Relaxed surfaces of FeMn4GeB2 (I4/mcm)

Miller indices refer to the conventional cell with roughly a = 5.7 Å, c = 10.8 Å. A slab's termination, or an adsorbate's site, needn't be the most stable one. Unless it was free, the lattice is the bulk crystal's, which may come from another functional.

A (001) slab (8 B, 4 Fe, 4 Ge and 16 Mn atoms, net moment 47.5 μB), relaxed in RPBE:
32
Lattice="5.6712 0 0 0 5.6712 0 0 0 24.9898" pbc="T T F"
Ge 0 0 7.083
Mn 1.854 1.018 8.388
Mn 4.653 1.854 8.388
Mn 1.018 3.817 8.388
Mn 3.817 4.653 8.388
Fe 0 0 9.821
B 3.496 0.669 9.803
B 0.669 2.175 9.803
Fe 2.836 2.836 9.827
B 5.002 3.496 9.803
B 2.175 5.002 9.803
Mn 1.865 0.961 11.22
Mn 4.71 1.865 11.22
Mn 0.961 3.806 11.22
Mn 3.806 4.71 11.22
Ge 0 0 12.506
Ge 2.836 2.836 12.484
Mn 3.797 0.97 13.77
Mn 0.97 1.875 13.77
Mn 4.701 3.797 13.77
Mn 1.875 4.701 13.77
Fe 0 0 15.163
B 2.166 0.66 15.187
B 5.011 2.166 15.187
Fe 2.836 2.836 15.169
B 0.66 3.505 15.187
B 3.505 5.011 15.187
Mn 3.854 0.981 16.601
Mn 0.981 1.818 16.601
Mn 4.69 3.854 16.601
Mn 1.818 4.69 16.601
Ge 2.836 2.836 17.907

A (001) slab with CO2H added as an adsorbate (16 B, 1 C, 8 Fe, 8 Ge, 1 H, 32 Mn and 2 O atoms, net moment 92.4 μB), relaxed in RPBE with the first 34 atoms held:
68
Lattice="5.6712 5.6712 0 -5.6712 5.6712 0 0 0 24.9898" pbc="T T F"
Ge 0 0 5.833
Ge 0 5.671 5.833
Mn -1.018 1.854 7.138
Mn 1.018 3.817 7.138
Mn -1.854 4.653 7.138
Mn 3.817 4.653 7.138
Mn -3.817 6.689 7.138
Mn 1.854 6.689 7.138
Mn -1.018 7.525 7.138
Mn 1.018 9.488 7.138
Fe 0 0 8.571
B 0.669 2.175 8.553
Fe -2.836 2.836 8.577
Fe 2.836 2.836 8.577
B -0.669 3.496 8.553
B -3.496 5.002 8.553
B 2.175 5.002 8.553
Fe 0 5.671 8.571
B -2.175 6.34 8.553
B 3.496 6.34 8.553
B 0.669 7.846 8.553
B -0.669 9.167 8.553
Mn -0.961 1.865 9.97
Mn 0.961 3.806 9.97
Mn -1.865 4.71 9.97
Mn 3.806 4.71 9.97
Mn -3.806 6.632 9.97
Mn 1.865 6.632 9.97
Mn -0.961 7.536 9.97
Mn 0.961 9.477 9.97
Ge -2.836 2.836 11.234
Ge 2.836 2.836 11.234
Ge 0 0 11.256
Ge 0 5.671 11.256
Mn 0.983 1.861 12.527
Mn -0.979 3.779 12.515
Mn -3.798 4.7 12.533
Mn 1.884 4.695 12.517
Mn -1.886 6.647 12.52
Mn 3.795 6.64 12.527
Mn 0.978 7.556 12.521
Mn -0.972 9.472 12.531
Fe -0.013 5.674 13.814
Fe -0.003 0.002 13.921
B -0.657 2.164 13.939
B 0.672 3.503 13.91
B -2.154 5.017 13.947
B 2.166 6.324 13.927
B -0.646 7.838 13.936
Fe -2.829 8.51 13.926
Fe 2.834 8.505 13.944
B 3.475 5.011 13.959
B -3.48 6.34 13.962
B 0.673 9.155 13.962
Mn 0.989 1.825 15.344
Mn -0.933 3.863 15.341
Mn -3.848 4.698 15.341
Mn 1.686 4.736 15.327
Mn -0.981 9.542 15.335
Mn -1.746 6.655 15.416
Mn 3.85 6.657 15.373
Mn 0.99 7.406 15.395
Ge -2.817 2.886 16.633
Ge 2.8 2.922 16.58
C 0.701 5.478 16.878
O -0.216 6.446 16.879
O 1.047 5.126 18.152
H 0.511 5.682 18.759

A (001) slab with CO2H added as an adsorbate (16 B, 1 C, 8 Fe, 8 Ge, 1 H, 32 Mn and 2 O atoms, net moment 92.3 μB), relaxed in RPBE with the first 34 atoms held:
68
Lattice="5.6712 5.6712 0 -5.6712 5.6712 0 0 0 24.9898" pbc="T T F"
Ge 0 0 5.833
Ge 0 5.671 5.833
Mn -1.018 1.854 7.138
Mn 1.018 3.817 7.138
Mn -1.854 4.653 7.138
Mn 3.817 4.653 7.138
Mn -3.817 6.689 7.138
Mn 1.854 6.689 7.138
Mn -1.018 7.525 7.138
Mn 1.018 9.488 7.138
Fe 0 0 8.571
B 0.669 2.175 8.553
Fe -2.836 2.836 8.577
Fe 2.836 2.836 8.577
B -0.669 3.496 8.553
B -3.496 5.002 8.553
B 2.175 5.002 8.553
Fe 0 5.671 8.571
B -2.175 6.34 8.553
B 3.496 6.34 8.553
B 0.669 7.846 8.553
B -0.669 9.167 8.553
Mn -0.961 1.865 9.97
Mn 0.961 3.806 9.97
Mn -1.865 4.71 9.97
Mn 3.806 4.71 9.97
Mn -3.806 6.632 9.97
Mn 1.865 6.632 9.97
Mn -0.961 7.536 9.97
Mn 0.961 9.477 9.97
Ge -2.836 2.836 11.234
Ge 2.836 2.836 11.234
Ge 0 0 11.256
Ge 0 5.671 11.256
Mn 0.976 1.866 12.531
Mn -0.974 3.78 12.52
Mn -3.801 4.694 12.532
Mn 1.886 4.695 12.511
Mn -1.887 6.646 12.514
Mn 3.801 6.645 12.534
Mn 0.984 7.557 12.524
Mn -0.974 9.474 12.529
Fe -0.006 5.664 13.804
Fe -2.831 2.839 13.94
Fe 2.83 2.843 13.933
B 0.663 3.504 13.93
B -2.16 5.014 13.943
Fe 5.667 5.666 13.922
B 2.161 6.334 13.929
B -0.649 7.841 13.917
B -0.664 2.178 13.957
B 3.479 5.007 13.965
B -3.483 6.333 13.952
B 0.664 9.153 13.958
Mn 0.989 1.803 15.338
Mn -3.86 4.691 15.339
Mn 0.93 7.362 15.341
Mn -0.947 3.909 15.396
Mn 1.745 4.735 15.387
Mn -1.744 6.671 15.357
Mn 3.847 6.651 15.355
Mn -0.987 9.514 15.357
Ge 2.824 2.829 16.622
Ge 2.801 8.504 16.586
C 0.304 6.21 16.848
O 0.087 4.903 16.852
O 0.294 6.662 18.137
H 0.471 7.622 18.095

A (001) slab with CO2H added as an adsorbate (16 B, 1 C, 8 Fe, 8 Ge, 1 H, 32 Mn and 2 O atoms, net moment 92.8 μB), relaxed in RPBE with the first 34 atoms held:
68
Lattice="5.6712 5.6712 0 -5.6712 5.6712 0 0 0 24.9898" pbc="T T F"
Ge 0 0 5.833
Ge 0 5.671 5.833
Mn -1.018 1.854 7.138
Mn 1.018 3.817 7.138
Mn -1.854 4.653 7.138
Mn 3.817 4.653 7.138
Mn -3.817 6.689 7.138
Mn 1.854 6.689 7.138
Mn -1.018 7.525 7.138
Mn 1.018 9.488 7.138
Fe 0 0 8.571
B 0.669 2.175 8.553
Fe -2.836 2.836 8.577
Fe 2.836 2.836 8.577
B -0.669 3.496 8.553
B -3.496 5.002 8.553
B 2.175 5.002 8.553
Fe 0 5.671 8.571
B -2.175 6.34 8.553
B 3.496 6.34 8.553
B 0.669 7.846 8.553
B -0.669 9.167 8.553
Mn -0.961 1.865 9.97
Mn 0.961 3.806 9.97
Mn -1.865 4.71 9.97
Mn 3.806 4.71 9.97
Mn -3.806 6.632 9.97
Mn 1.865 6.632 9.97
Mn -0.961 7.536 9.97
Mn 0.961 9.477 9.97
Ge -2.836 2.836 11.234
Ge 2.836 2.836 11.234
Ge 0 0 11.256
Ge 0 5.671 11.256
Mn 0.973 1.876 12.529
Mn -0.98 3.789 12.513
Mn -3.806 4.69 12.526
Mn 1.889 4.692 12.526
Mn -1.891 6.648 12.52
Mn 3.802 6.644 12.528
Mn 0.983 7.549 12.52
Mn -0.972 9.467 12.525
Fe 0.001 5.678 13.815
Fe 0.002 0.002 13.911
Fe -2.831 2.833 13.936
B 0.659 3.511 13.928
B -2.173 5.001 13.915
B -3.499 6.329 13.946
B 2.174 6.322 13.93
B -0.66 7.824 13.936
Fe -2.835 8.505 13.934
B 0.662 9.144 13.945
B -0.656 2.201 13.958
B 3.488 5.001 13.958
Mn -3.886 4.67 15.343
Mn 3.888 6.655 15.344
Mn -0.976 9.516 15.323
Mn 0.99 1.825 15.355
Mn -0.928 3.947 15.377
Mn 1.738 4.703 15.394
Mn -1.796 6.616 15.363
Mn 0.974 7.42 15.393
Ge -2.811 2.834 16.603
Ge -2.795 8.504 16.615
O -1.151 5.457 16.883
O 1.13 5.912 16.893
C 0.105 5.078 17.118
H 0.235 4.399 17.972

A (001) slab (16 B, 8 Fe, 8 Ge and 32 Mn atoms, net moment 94.9 μB), relaxed in RPBE with the first 34 atoms held:
64
Lattice="5.6712 5.6712 0 -5.6712 5.6712 0 0 0 24.9898" pbc="T T F"
Ge 0 0 5.833
Ge 0 5.671 5.833
Mn -1.018 1.854 7.138
Mn 1.018 3.817 7.138
Mn -1.854 4.653 7.138
Mn 3.817 4.653 7.138
Mn -3.817 6.689 7.138
Mn 1.854 6.689 7.138
Mn -1.018 7.525 7.138
Mn 1.018 9.488 7.138
Fe 0 0 8.571
B 0.669 2.175 8.553
Fe -2.836 2.836 8.577
Fe 2.836 2.836 8.577
B -0.669 3.496 8.553
B -3.496 5.002 8.553
B 2.175 5.002 8.553
Fe 0 5.671 8.571
B -2.175 6.34 8.553
B 3.496 6.34 8.553
B 0.669 7.846 8.553
B -0.669 9.167 8.553
Mn -0.961 1.865 9.97
Mn 0.961 3.806 9.97
Mn -1.865 4.71 9.97
Mn 3.806 4.71 9.97
Mn -3.806 6.632 9.97
Mn 1.865 6.632 9.97
Mn -0.961 7.536 9.97
Mn 0.961 9.477 9.97
Ge -2.836 2.836 11.234
Ge 2.836 2.836 11.234
Ge 0 0 11.256
Ge 0 5.671 11.256
Mn 0.971 1.874 12.52
Mn -0.971 3.797 12.521
Mn -3.797 4.7 12.521
Mn 1.876 4.701 12.52
Mn -1.875 6.642 12.52
Mn 3.798 6.643 12.521
Mn 0.973 7.546 12.522
Mn -0.97 9.468 12.52
Fe 0.001 0 13.913
B -0.659 2.167 13.938
Fe -2.834 2.836 13.922
Fe 2.837 2.836 13.919
B 0.662 3.505 13.937
B -2.166 5.011 13.938
B 3.506 5.011 13.938
Fe 0.001 5.672 13.914
B -3.504 6.331 13.938
B 2.168 6.331 13.939
B -0.659 7.838 13.937
B 0.661 9.176 13.938
Mn -1.817 6.652 15.35
Mn -0.981 9.523 15.348
Mn 0.984 1.819 15.35
Mn -0.978 3.856 15.351
Mn -3.853 4.689 15.352
Mn 1.818 4.69 15.351
Mn 3.855 6.653 15.351
Mn 0.983 7.488 15.354
Ge -2.831 2.837 16.655
Ge -2.833 8.507 16.654
